Relaxed point defects in BeP2 (C2/c)

Each is one defect in a periodic cell, named by the atoms that it adds and removes. Nearby atoms may have rearranged, and its site needn't be the most stable one. Unless it was free, the lattice is the bulk crystal's, which may come from another functional.

Bi in place of one P atom (Be48BiP95), loosely relaxed in r2SCAN:
144
Lattice="2.5057 10.0401 -7.5166 -10.0407 10.0401 -0.0021 12.5553 5.0201 7.5198" pbc="T T T"
P -0.621 13.14 -5.686
P -5.605 18.197 -5.662
P 1.881 10.707 -5.638
P -3.141 15.733 -5.65
P 0.643 6.909 -4.361
P 3.135 9.4 -4.392
P -4.382 11.931 -4.361
P 5.685 11.91 -4.354
P -1.887 14.423 -4.413
Be -1.871 9.44 -4.298
Be 0.621 11.927 -4.345
Be -6.891 14.455 -4.305
Be -4.396 16.939 -4.341
Be -1.889 19.499 -4.294
P 0.487 17.102 -4.222
Be 3.337 14.287 -4.115
Be 1.902 8.17 -3.189
Be 4.387 10.642 -3.199
Be -3.118 13.195 -3.194
Be 6.928 13.188 -3.172
Be -0.688 15.685 -3.175
Be 1.892 18.252 -3.15
P -0.622 10.715 -3.143
P 1.891 13.135 -3.112
P -5.616 15.703 -3.146
P 4.445 15.7 -3.071
P -3.15 18.192 -3.146
P -0.619 20.729 -3.106
P 0.618 4.44 -1.875
P -1.838 6.9 -1.902
P 3.124 6.899 -1.89
P 0.617 9.395 -1.91
P -4.395 9.458 -1.879
P 5.651 9.456 -1.868
P -6.864 11.929 -1.898
P -1.924 11.939 -1.865
P 3.185 11.893 -1.857
P -4.393 14.389 -1.88
P 0.632 14.484 -1.879
P 10.663 14.473 -1.878
P -1.868 16.936 -1.862
P 8.202 16.947 -1.897
P 5.644 19.496 -1.877
P 3.183 21.972 -1.894
P 8.117 11.929 -1.843
P 5.684 14.396 -1.831
P 3.089 16.945 -1.85
P 0.639 19.44 -1.841
P -3.193 5.662 -0.679
P -0.637 3.088 -0.646
Be 1.942 5.644 -0.585
P -5.639 8.155 -0.609
Be -0.64 8.209 -0.606
P 4.407 8.151 -0.602
P -8.166 10.688 -0.637
Be -3.12 10.654 -0.555
P 1.866 10.661 -0.615
Be -5.669 13.191 -0.568
P -0.611 13.18 -0.607
Be 4.384 13.186 -0.555
P 9.429 13.178 -0.593
P -3.172 15.701 -0.61
P 6.925 15.714 -0.604
Be 11.929 15.658 -0.553
Be -0.644 18.211 -0.564
P 4.403 18.196 -0.601
Be 9.39 18.207 -0.576
P 1.883 20.753 -0.607
Be 4.378 23.232 -0.57
Be 6.917 10.653 -0.539
Be 1.894 15.669 -0.542
Be 6.912 20.69 -0.55
Be -2.086 4.243 0.356
P 0.768 7.061 0.463
Be -6.914 9.435 0.548
Be -1.899 14.451 0.549
Be 0.636 1.871 0.576
Be -4.381 6.901 0.573
Be 5.648 6.895 0.589
P -1.881 9.401 0.639
Be 3.149 9.449 0.557
P 8.164 9.399 0.644
P -4.404 11.927 0.601
Be 0.638 11.91 0.571
P 5.645 11.935 0.618
Be 10.686 11.931 0.594
P 3.144 14.418 0.64
Be 8.153 14.449 0.566
P 13.182 14.418 0.64
P 0.612 16.947 0.609
Be 5.666 16.938 0.578
P 10.621 16.915 0.602
P 8.161 19.437 0.634
Be 3.127 19.478 0.555
P 5.636 21.97 0.604
P 3.141 4.382 0.65
P 1.867 3.104 1.921
Bi -0.627 5.445 1.88
P 4.39 5.69 1.894
P -3.232 8.211 1.905
P 1.981 8.203 1.866
P 6.856 8.156 1.902
P -5.637 10.618 1.882
P 4.401 10.634 1.873
P -0.631 10.712 1.881
P 9.413 10.715 1.886
P -3.092 13.172 1.859
P 1.838 13.169 1.894
P 6.956 13.183 1.866
P 11.884 13.186 1.915
P -0.63 15.64 1.875
P 9.4 15.625 1.893
P 4.396 15.733 1.881
P 1.929 18.197 1.859
P 6.859 18.2 1.905
P 4.4 20.666 1.882
P 5.647 4.375 3.129
P 0.627 9.401 3.121
P 10.663 9.398 3.124
P 5.646 14.422 3.126
Be 3.122 6.894 3.193
P 8.169 6.905 3.15
Be 5.645 9.43 3.201
Be -1.9 11.911 3.192
P 3.152 11.929 3.152
Be 8.144 11.919 3.192
Be 0.637 14.436 3.198
Be 3.124 16.933 3.186
Be 6.893 5.629 4.309
Be 9.426 8.163 4.319
Be 11.916 10.648 4.305
Be 1.871 10.651 4.308
Be 4.41 13.19 4.327
Be 6.893 15.674 4.311
P 4.378 8.151 4.366
P 6.882 10.691 4.367
P -0.641 13.169 4.364
P 9.408 13.175 4.37
P 1.895 15.677 4.367
P 4.378 18.198 4.368
P 10.622 6.869 5.62
P 8.125 9.376 5.6
P 3.144 14.389 5.636
P 5.6 11.929 5.653

Si in place of one P atom (Be48P95Si, charge -1), relaxed in r2SCAN:
144
Lattice="2.5057 10.0401 -7.5166 -10.0407 10.0401 -0.0021 12.5553 5.0201 7.5198" pbc="T T T"
P -0.584 13.173 -5.66
P -5.611 18.198 -5.66
P 1.88 10.713 -5.635
P -3.141 15.732 -5.636
P 0.649 6.902 -4.367
P 3.128 9.4 -4.388
P -4.378 11.929 -4.364
P 5.669 11.921 -4.367
P -1.887 14.417 -4.396
P 0.642 16.95 -4.364
Be -1.883 9.442 -4.311
Be 0.608 11.916 -4.32
Be -6.894 14.457 -4.306
Be 3.137 14.464 -4.314
Be -4.415 16.936 -4.329
Be -1.876 19.472 -4.308
Be 1.883 8.172 -3.185
Be 4.379 10.666 -3.211
Be -3.114 13.185 -3.184
P 1.879 13.184 -3.17
Be 6.916 13.186 -3.183
Be -0.634 15.666 -3.208
P -3.16 18.2 -3.15
Be 1.903 18.209 -3.19
P -0.629 10.673 -3.138
P -5.648 15.71 -3.118
P 4.399 15.691 -3.116
P -0.632 20.724 -3.116
P 0.629 4.442 -1.875
P -1.842 6.901 -1.894
P 0.615 9.354 -1.897
P -4.391 9.458 -1.879
P 5.635 9.458 -1.869
P -6.858 11.927 -1.902
P -1.916 11.925 -1.864
P 3.201 11.943 -1.922
P -4.39 14.393 -1.884
P 5.652 14.389 -1.866
P 0.629 14.469 -1.881
P 10.665 14.474 -1.873
P -1.841 16.945 -1.905
P 3.095 16.94 -1.859
P 8.202 16.947 -1.898
P 0.627 19.41 -1.879
P 5.644 19.494 -1.877
P 3.18 21.963 -1.899
P 3.095 6.918 -1.849
P 8.108 11.925 -1.847
P -0.609 3.141 -0.597
P -3.144 5.661 -0.636
P 4.421 8.141 -0.586
P -5.631 8.154 -0.605
Be -0.638 8.175 -0.597
P -8.163 10.686 -0.636
Be -3.112 10.651 -0.555
Si 1.884 10.686 -0.592
Be -5.66 13.192 -0.574
P -0.617 13.178 -0.596
Be 4.373 13.181 -0.59
P 9.424 13.174 -0.595
P -3.139 15.702 -0.639
Be 1.895 15.66 -0.551
P 6.9 15.707 -0.636
Be -0.645 18.206 -0.573
P 4.405 18.188 -0.602
Be 9.395 18.207 -0.57
P 1.875 20.723 -0.633
Be 6.915 20.688 -0.55
Be 4.375 23.229 -0.571
Be 1.898 5.638 -0.545
Be 6.906 10.648 -0.542
Be 11.935 15.669 -0.543
Be -6.913 9.432 0.547
Be -1.895 14.453 0.538
Be 3.126 19.468 0.546
Be 0.646 1.875 0.577
Be -1.892 4.419 0.553
P 3.145 4.378 0.638
Be -4.374 6.894 0.574
P 0.619 6.925 0.598
Be 5.674 6.884 0.571
P -1.867 9.401 0.635
Be 3.157 9.405 0.58
P 8.163 9.396 0.638
P -4.396 11.929 0.593
Be 0.621 11.941 0.606
P 5.622 11.921 0.608
Be 10.686 11.915 0.579
P 3.14 14.406 0.637
P 13.185 14.418 0.642
Be 8.139 14.454 0.551
P 0.615 16.944 0.6
Be 5.665 16.932 0.577
P 10.652 16.949 0.604
P 8.163 19.438 0.639
P 5.636 21.966 0.6
P 1.843 3.137 1.906
P -0.617 5.617 1.868
P 4.395 5.691 1.882
P 1.941 8.146 1.87
P -3.176 8.16 1.898
P 6.862 8.154 1.905
P -5.637 10.629 1.866
P 4.405 10.611 1.895
P -0.635 10.718 1.89
P 9.412 10.709 1.883
P -3.088 13.176 1.856
P 1.832 13.186 1.916
P 6.943 13.17 1.856
P 11.883 13.176 1.908
P -0.622 15.639 1.876
P 9.408 15.643 1.873
P 4.389 15.726 1.878
P 1.926 18.192 1.857
P 6.86 18.198 1.906
P 4.395 20.658 1.869
P 5.645 4.375 3.125
P 0.626 9.397 3.119
P 10.666 9.397 3.126
P 5.645 14.417 3.124
Be 3.115 6.884 3.198
P 8.179 6.904 3.156
Be 5.668 9.435 3.222
Be -1.905 11.906 3.194
P 3.154 11.926 3.155
Be 8.141 11.915 3.192
Be 0.646 14.458 3.222
Be 3.123 16.932 3.189
Be 6.895 5.627 4.308
Be 9.434 8.167 4.335
Be 1.874 10.647 4.303
Be 11.917 10.652 4.309
Be 4.411 13.185 4.328
Be 6.896 15.668 4.307
P 4.381 8.151 4.363
P 6.916 10.68 4.402
P -0.641 13.171 4.363
P 9.403 13.171 4.365
P 1.888 15.71 4.403
P 4.38 18.195 4.365
P 8.162 9.368 5.646
P 3.143 14.392 5.64
P 10.63 6.913 5.671
P 5.61 11.926 5.66

Si in place of one P atom (Be48P95Si, charge +1), loosely relaxed in r2SCAN:
144
Lattice="2.5057 10.0401 -7.5166 -10.0407 10.0401 -0.0021 12.5553 5.0201 7.5198" pbc="T T T"
P 1.874 10.716 -5.665
P -0.596 13.179 -5.686
P -5.613 18.201 -5.662
P -3.149 15.733 -5.64
P 0.623 6.906 -4.382
P 3.113 9.412 -4.404
P -4.379 11.924 -4.376
Be 0.601 11.917 -4.375
P 5.664 11.94 -4.382
P -1.892 14.414 -4.409
P 0.643 16.943 -4.371
Be -1.904 9.425 -4.346
Be -6.896 14.459 -4.307
Be 3.153 14.479 -4.346
Be -4.422 16.941 -4.332
Be -1.882 19.475 -4.306
Be 1.886 8.158 -3.217
P -0.649 10.679 -3.205
Be 4.387 10.661 -3.244
Be -3.125 13.188 -3.204
P 1.867 13.198 -3.239
Be 6.928 13.187 -3.202
Be -0.645 15.667 -3.228
P -3.166 18.198 -3.154
Be 1.894 18.19 -3.175
P -5.648 15.714 -3.122
P 4.401 15.697 -3.122
P -0.626 20.714 -3.124
P 0.626 4.443 -1.89
P -1.858 6.89 -1.914
P 3.074 6.919 -1.866
P 0.535 9.366 -1.915
P -4.393 9.457 -1.885
P 5.634 9.483 -1.886
P -6.857 11.926 -1.914
P -1.914 11.899 -1.881
P 8.112 11.927 -1.867
P 3.181 12.012 -1.941
P -4.395 14.391 -1.891
P 5.666 14.397 -1.887
P 0.651 14.464 -1.904
P 10.666 14.475 -1.892
P -1.843 16.948 -1.912
P 3.099 16.935 -1.857
P 8.207 16.946 -1.914
P 0.626 19.404 -1.882
P 5.648 19.494 -1.876
P 3.18 21.959 -1.904
Si 1.905 10.65 -0.738
P -0.535 13.094 -0.671
P -3.135 15.693 -0.652
P -0.612 3.136 -0.617
Be 1.891 5.632 -0.555
P -3.156 5.656 -0.647
Be -0.673 8.146 -0.6
P -5.631 8.154 -0.604
P 4.373 8.192 -0.626
Be -3.122 10.639 -0.557
P -8.16 10.687 -0.646
Be 6.916 10.653 -0.552
Be -5.663 13.187 -0.586
Be 4.397 13.206 -0.594
P 9.427 13.172 -0.616
Be 1.903 15.66 -0.551
P 6.903 15.713 -0.648
Be 11.933 15.668 -0.562
Be -0.647 18.204 -0.578
P 4.407 18.19 -0.602
Be 9.391 18.21 -0.584
P 1.874 20.718 -0.641
Be 4.376 23.226 -0.58
Be 6.915 20.692 -0.545
Be -1.895 4.414 0.528
Be -6.917 9.435 0.542
Be -1.865 14.425 0.541
Be 8.14 14.452 0.53
Be 3.124 19.469 0.542
Be 0.648 1.879 0.555
P 3.15 4.383 0.62
Be -4.379 6.889 0.569
P 0.611 6.92 0.587
Be 5.66 6.905 0.574
P -1.885 9.383 0.636
P 8.164 9.397 0.628
P -4.406 11.924 0.589
P 5.631 11.931 0.597
Be 10.681 11.91 0.561
P 3.162 14.422 0.634
P 13.181 14.415 0.621
P 0.616 16.942 0.588
Be 5.672 16.937 0.571
P 10.647 16.945 0.585
P 8.164 19.437 0.637
P 5.629 21.972 0.604
Be 3.135 9.426 0.681
Be 0.619 11.941 0.753
P -3.08 13.161 1.839
P 6.949 13.175 1.847
P 1.926 18.19 1.848
P 1.843 3.144 1.88
P -0.626 5.614 1.854
P 4.398 5.691 1.868
P -3.188 8.148 1.904
P 1.92 8.134 1.879
P 6.862 8.156 1.896
P -5.645 10.623 1.867
P 4.418 10.633 1.903
P -0.631 10.664 1.904
P 9.411 10.71 1.872
P 1.888 13.182 1.929
P 11.872 13.175 1.882
P -0.614 15.631 1.865
P 9.4 15.643 1.854
P 4.403 15.735 1.88
P 6.86 18.202 1.903
P 4.392 20.662 1.873
P 5.654 4.374 3.101
P 8.179 6.899 3.137
P 0.628 9.374 3.149
P 10.661 9.393 3.11
P 5.65 14.415 3.115
Be 3.13 6.878 3.198
Be 5.677 9.43 3.225
Be -1.908 11.914 3.195
P 3.177 11.925 3.183
Be 8.139 11.911 3.179
Be 0.644 14.462 3.221
Be 3.125 16.938 3.181
Be 6.898 5.624 4.288
Be 9.432 8.161 4.317
Be 1.877 10.644 4.315
Be 11.907 10.643 4.295
Be 4.428 13.195 4.342
Be 6.897 15.666 4.299
P 4.381 8.155 4.361
P 6.915 10.684 4.4
P -0.634 13.167 4.357
P 9.392 13.169 4.356
P 1.9 15.708 4.395
P 4.381 18.196 4.359
P 8.16 9.361 5.631
P 3.147 14.392 5.636
P 10.628 6.907 5.652
P 5.612 11.926 5.664

Si in place of one P atom (Be48P95Si, atomic moments summing to 0.5 μB), relaxed in r2SCAN:
144
Lattice="2.5057 10.0401 -7.5166 -10.0407 10.0401 -0.0021 12.5553 5.0201 7.5198" pbc="T T T"
P 1.875 10.712 -5.65
P -0.591 13.174 -5.673
P -5.613 18.198 -5.662
P -3.146 15.731 -5.638
P 0.636 6.902 -4.375
P 3.122 9.405 -4.397
P -4.379 11.925 -4.37
P 5.667 11.93 -4.376
P -1.889 14.414 -4.402
P 0.641 16.945 -4.367
Be -1.897 9.429 -4.331
Be 0.604 11.914 -4.348
Be -6.898 14.457 -4.309
Be 3.145 14.47 -4.331
Be -4.419 16.937 -4.331
Be -1.88 19.473 -4.309
Be 1.884 8.163 -3.203
P -0.645 10.677 -3.175
Be 4.385 10.662 -3.228
Be -3.121 13.188 -3.193
P 1.871 13.191 -3.205
Be 6.921 13.187 -3.193
Be -0.642 15.667 -3.216
P -3.164 18.198 -3.155
Be 1.895 18.198 -3.18
P -5.651 15.71 -3.122
P 4.397 15.692 -3.119
P -0.631 20.719 -3.12
P 0.625 4.439 -1.882
P -1.852 6.892 -1.904
P 3.083 6.917 -1.859
P 0.568 9.353 -1.917
P -4.393 9.454 -1.882
P 5.635 9.468 -1.878
P -6.86 11.926 -1.908
P -1.918 11.912 -1.875
P 8.109 11.925 -1.857
P 3.198 11.981 -1.94
P -4.394 14.393 -1.887
P 5.659 14.394 -1.876
P 0.638 14.466 -1.893
P 10.665 14.474 -1.882
P -1.845 16.947 -1.907
P 3.095 16.937 -1.857
P 8.206 16.948 -1.905
P 0.624 19.407 -1.879
P 5.646 19.493 -1.875
P 3.18 21.962 -1.9
Si 1.897 10.663 -0.684
P -0.613 3.137 -0.607
Be 1.893 5.633 -0.553
P -3.15 5.657 -0.641
P -5.632 8.154 -0.603
Be -0.66 8.16 -0.597
P 4.393 8.169 -0.603
Be -3.118 10.644 -0.557
P -8.161 10.687 -0.639
P -0.576 13.134 -0.633
Be -5.662 13.189 -0.581
Be 4.385 13.196 -0.59
P 9.424 13.173 -0.606
P -3.136 15.696 -0.641
Be 1.897 15.66 -0.551
P 6.901 15.711 -0.644
Be 11.933 15.668 -0.553
Be -0.648 18.204 -0.575
P 4.405 18.189 -0.603
Be 9.394 18.209 -0.576
P 1.874 20.721 -0.638
Be 4.376 23.228 -0.575
Be 6.91 10.65 -0.547
Be 6.916 20.689 -0.548
Be -1.894 4.415 0.542
Be -6.915 9.432 0.545
Be -1.876 14.433 0.539
Be 8.139 14.453 0.539
Be 3.124 19.468 0.542
Be 0.645 1.875 0.566
P 3.144 4.379 0.627
Be -4.377 6.889 0.571
P 0.613 6.921 0.589
Be 5.664 6.893 0.571
P -1.88 9.389 0.634
P 8.162 9.397 0.633
P -4.402 11.925 0.588
P 5.627 11.926 0.601
Be 10.681 11.911 0.569
P 3.151 14.416 0.634
P 13.181 14.415 0.63
P 0.615 16.943 0.595
Be 5.667 16.933 0.573
P 10.649 16.945 0.594
P 8.163 19.436 0.638
P 5.633 21.967 0.6
Be 3.148 9.412 0.651
Be 0.625 11.932 0.686
P -3.088 13.167 1.848
P 1.842 3.139 1.891
P -0.622 5.616 1.86
P 4.393 5.688 1.875
P 1.923 8.137 1.879
P -3.184 8.153 1.902
P 6.863 8.154 1.899
P -5.641 10.627 1.865
P 4.414 10.628 1.904
P -0.637 10.688 1.899
P 9.41 10.71 1.877
P 1.862 13.184 1.923
P 6.945 13.174 1.851
P 11.877 13.173 1.894
P -0.618 15.636 1.87
P 9.403 15.642 1.862
P 4.395 15.731 1.88
P 1.926 18.192 1.852
P 6.859 18.198 1.904
P 4.393 20.66 1.868
P 5.649 4.375 3.114
P 8.179 6.902 3.148
P 0.625 9.385 3.139
P 10.663 9.395 3.118
P 5.648 14.417 3.121
Be 3.122 6.878 3.198
Be 5.673 9.429 3.223
Be -1.907 11.908 3.194
P 3.167 11.927 3.175
Be 8.137 11.912 3.185
Be 0.644 14.457 3.22
Be 3.122 16.934 3.185
Be 6.896 5.627 4.3
Be 9.432 8.166 4.326
Be 1.876 10.645 4.311
Be 11.912 10.647 4.302
Be 4.421 13.192 4.338
Be 6.897 15.668 4.305
P 4.38 8.152 4.36
P 6.914 10.681 4.399
P -0.639 13.168 4.36
P 9.397 13.168 4.359
P 1.892 15.707 4.398
P 4.379 18.194 4.36
P 8.159 9.365 5.639
P 3.145 14.393 5.64
P 10.628 6.909 5.66
P 5.612 11.925 5.663

V in place of one P atom (Be24P47V, atomic moments summing to 2.8 μB), loosely relaxed in r2SCAN:
72
Lattice="0 10.0401 0 -7.535 0 -7.5187 -7.5261 5.0201 7.5156" pbc="T T T"
P -6.942 6.927 -6.904
P -5.711 3.161 -5.607
P -8.176 5.605 -5.645
P -8.194 10.742 -5.622
P -9.445 6.88 -4.382
P -6.956 9.441 -4.361
Be -9.447 1.891 -4.299
Be -6.918 4.433 -4.292
Be -4.425 6.912 -4.339
Be -10.714 5.623 -3.191
Be -8.305 8.14 -3.208
P -3.186 8.179 -3.155
Be -5.638 10.807 -3.234
P -8.161 3.136 -3.14
P -5.654 5.695 -3.124
P -10.656 10.67 -3.1
P -9.418 4.437 -1.887
P -4.402 4.389 -1.871
P -11.917 6.896 -1.894
P -4.401 9.512 -1.858
P -11.968 11.922 -1.863
P -1.935 1.9 -1.846
P -6.868 1.96 -1.822
P -6.992 6.91 -1.843
P -9.485 9.381 -1.786
V -7.078 9.589 -1.824
P -0.617 3.134 -0.592
Be -5.65 3.187 -0.578
P -13.2 5.648 -0.627
P -3.144 5.682 -0.636
Be -10.726 8.145 -0.586
Be -0.667 8.183 -0.561
P -10.631 13.141 -0.627
Be -8.18 5.631 -0.534
P -5.623 8.141 -0.535
Be -13.177 10.67 -0.539
Be -3.137 10.687 -0.518
P -4.418 1.923 0.615
Be -11.93 4.399 0.56
P -6.892 4.398 0.634
Be -1.9 4.414 0.556
Be -14.418 6.894 0.587
P -9.449 6.919 0.595
Be -4.356 6.869 0.627
P -11.935 9.397 0.63
P -1.892 9.413 0.649
Be -9.438 11.954 0.64
Be -6.873 9.391 0.686
P -3.107 3.15 1.881
P -10.668 5.612 1.874
P -5.666 5.698 1.91
P -8.149 8.161 1.872
P -3.2 8.179 1.914
P -10.668 10.701 1.87
P -5.656 10.657 1.898
P -13.165 13.19 1.886
P -8.183 13.173 1.894
P -4.418 4.378 3.141
P -11.885 6.943 3.134
P -9.432 9.407 3.14
Be -9.412 4.425 3.204
Be -6.94 6.906 3.202
Be -4.389 9.452 3.234
P -6.891 11.944 3.176
Be -8.183 10.666 4.32
P -8.164 5.67 4.409
Be -10.66 8.189 4.353
P -5.681 8.166 4.374
Be -5.641 13.197 4.359
P -9.388 11.956 5.618
P -6.923 4.349 5.652
P -6.911 9.474 5.652

V in place of one P atom (Be24P47V, charge +2, atomic moments summing to 1.6 μB), loosely relaxed in r2SCAN:
72
Lattice="0 10.0401 0 -7.535 0 -7.5187 -7.5261 5.0201 7.5156" pbc="T T T"
P -6.944 6.92 -6.906
P -8.202 10.75 -5.651
P -5.701 3.152 -5.621
P -8.174 5.6 -5.65
P -9.45 6.865 -4.388
Be -4.416 6.897 -4.351
P -6.953 9.44 -4.425
Be -9.443 1.888 -4.317
Be -6.914 4.414 -4.309
Be -5.614 10.771 -3.279
Be -10.709 5.604 -3.196
P -5.637 5.669 -3.156
Be -8.26 8.116 -3.249
P -8.159 3.114 -3.144
P -10.63 10.679 -3.093
P -9.403 4.423 -1.888
P -4.397 4.383 -1.881
P -11.908 6.886 -1.904
P -6.947 6.889 -1.872
P -4.375 9.471 -1.897
V -7.13 9.627 -1.877
P -11.954 11.907 -1.85
P -6.858 1.923 -1.829
P -1.928 1.898 -1.849
P -9.444 9.387 -1.764
Be -5.638 3.176 -0.573
P -0.63 3.154 -0.596
P -13.202 5.655 -0.633
P -3.187 5.718 -0.649
Be -10.721 8.125 -0.581
P -5.643 8.165 -0.615
Be -0.658 8.182 -0.57
P -10.635 13.151 -0.626
Be -8.173 5.62 -0.54
Be -13.175 10.659 -0.54
Be -3.131 10.685 -0.532
Be -1.922 4.435 0.549
P -4.403 1.917 0.611
Be -11.936 4.415 0.553
P -6.885 4.391 0.63
Be -14.421 6.909 0.571
P -9.442 6.904 0.591
P -11.93 9.39 0.619
P -1.89 9.404 0.636
Be -4.382 6.894 0.674
Be -6.863 9.384 0.727
Be -9.502 12.023 0.722
P -3.099 3.152 1.869
P -10.659 5.6 1.869
P -5.666 5.683 1.916
P -8.147 8.138 1.873
P -3.189 8.189 1.923
P -10.671 10.677 1.875
P -5.631 10.664 1.907
P -13.154 13.174 1.87
P -8.168 13.181 1.907
P -4.411 4.362 3.136
P -11.866 6.946 3.119
P -9.416 9.405 3.138
Be -9.396 4.435 3.205
Be -6.927 6.893 3.212
Be -4.371 9.44 3.25
P -6.887 11.936 3.181
Be -10.639 8.181 4.346
Be -8.174 10.657 4.32
P -10.688 13.175 4.33
P -8.157 5.667 4.412
P -5.672 8.162 4.374
Be -5.629 13.184 4.357
P -6.913 4.347 5.647
P -6.906 9.469 5.648
P -9.387 11.953 5.619

V in place of one P atom (Be24P47V, charge +4), loosely relaxed in r2SCAN:
72
Lattice="0 10.0401 0 -7.535 0 -7.5187 -7.5261 5.0201 7.5156" pbc="T T T"
P -8.127 5.637 -5.68
P -5.658 3.176 -5.618
V -9.172 9.447 -4.555
P -6.911 9.498 -4.456
P -9.418 6.911 -4.428
Be -9.496 2.025 -4.295
Be -6.881 4.436 -4.313
Be -4.402 6.896 -4.333
P -8.162 3.154 -3.157
Be -10.677 5.641 -3.175
Be -5.649 10.659 -3.2
P -5.611 5.654 -3.134
Be -8.048 8.099 -3.054
P -10.681 10.606 -3.11
P -6.845 1.896 -1.919
P -1.915 1.884 -1.878
P -4.369 4.338 -1.895
P -9.385 4.466 -1.872
P -11.896 6.906 -1.877
P -4.379 9.453 -1.902
P -11.931 12.016 -1.903
P -6.877 6.855 -1.819
P -9.406 9.374 -1.836
P -3.13 5.662 -0.671
P -0.635 3.149 -0.623
Be -5.649 3.15 -0.615
P -13.187 5.621 -0.643
Be -10.701 8.131 -0.56
P -5.618 8.181 -0.615
Be -0.665 8.204 -0.634
Be -13.14 10.662 -0.6
P -8.125 10.706 -0.645
Be -3.149 10.671 -0.62
P -10.608 13.181 -0.621
Be -8.124 5.615 -0.54
Be -14.195 7.126 0.376
Be -1.895 4.429 0.543
Be -4.443 6.812 0.485
P -4.41 1.881 0.618
Be -11.921 4.396 0.552
P -9.412 6.902 0.617
P -11.887 9.442 0.641
Be -6.905 9.433 0.554
Be -9.375 11.913 0.573
P -14.444 11.984 0.577
P -6.877 4.354 0.656
P -1.891 9.471 0.715
P -3.113 3.155 1.831
P -3.284 8.102 1.845
P -8.115 8.168 1.847
P -10.663 5.597 1.861
P -5.652 5.691 1.865
P -5.657 10.642 1.885
P -10.642 10.736 1.872
P -13.166 13.182 1.861
P -8.184 13.167 1.897
P -4.388 4.418 3.12
P -11.892 6.896 3.138
P -9.414 9.404 3.12
Be -9.398 4.415 3.197
Be -6.929 6.906 3.169
Be -4.445 9.385 3.2
P -6.878 11.941 3.171
Be -10.641 8.165 4.311
Be -8.166 10.657 4.299
P -10.678 13.181 4.333
Be -5.63 13.231 4.303
P -8.152 5.677 4.362
P -5.681 8.131 4.377
P -6.923 4.37 5.614
P -6.895 9.473 5.634
P -9.372 11.947 5.601

V in place of one P atom (Be24P47V, charge -2, atomic moments summing to 2.1 μB), loosely relaxed in r2SCAN:
72
Lattice="0 10.0401 0 -7.535 0 -7.5187 -7.5261 5.0201 7.5156" pbc="T T T"
P -5.697 3.14 -5.626
V -8.156 5.485 -5.588
P -8.156 10.718 -5.644
Be -9.409 1.876 -4.351
Be -4.429 6.927 -4.362
P -6.908 9.401 -4.4
P -9.485 6.984 -4.313
Be -6.719 4.211 -4.148
P -8.146 3.117 -3.17
Be -10.708 5.66 -3.197
P -5.672 5.694 -3.177
Be -8.167 8.188 -3.182
Be -5.672 10.663 -3.21
P -10.636 10.691 -3.14
P -6.879 1.865 -1.863
P -1.904 1.869 -1.897
P -9.402 4.446 -1.904
P -4.395 4.409 -1.891
P -11.908 6.908 -1.893
P -6.964 6.915 -1.891
P -9.407 9.38 -1.862
P -4.39 9.462 -1.888
P -11.938 11.924 -1.887
P -0.625 3.117 -0.614
Be -5.654 3.166 -0.589
Be -8.142 5.636 -0.565
P -13.205 5.677 -0.632
P -3.115 5.671 -0.602
P -5.631 8.134 -0.618
Be -10.683 8.165 -0.577
Be -0.621 8.174 -0.579
Be -13.137 10.677 -0.573
P -8.17 10.66 -0.585
Be -3.119 10.664 -0.555
P -10.646 13.184 -0.612
Be -2.027 4.243 0.393
Be -11.913 4.447 0.536
P -4.412 1.899 0.606
P -6.89 4.389 0.623
Be -14.431 6.899 0.573
P -9.414 6.912 0.595
Be -4.354 6.914 0.576
P -11.904 9.405 0.621
Be -6.913 9.403 0.554
P -1.876 9.404 0.627
Be -9.398 11.917 0.574
P -14.383 11.961 0.563
P -13.11 13.23 1.827
P -3.084 3.143 1.851
P -10.641 5.597 1.865
P -5.634 5.704 1.867
P -8.117 8.154 1.864
P -3.211 8.212 1.908
P -5.668 10.618 1.879
P -10.673 10.72 1.878
P -8.2 13.18 1.887
P -4.395 4.385 3.118
P -11.907 6.915 3.139
P -9.419 9.401 3.126
P -6.893 11.927 3.15
Be -9.391 4.39 3.188
Be -6.911 6.894 3.174
Be -4.396 9.469 3.205
Be -10.662 8.182 4.336
Be -8.168 10.653 4.316
Be -5.622 13.183 4.323
P -8.136 5.637 4.35
P -5.667 8.166 4.355
P -10.681 13.164 4.358
P -6.897 4.35 5.621
P -6.894 9.47 5.642
P -9.352 11.934 5.631
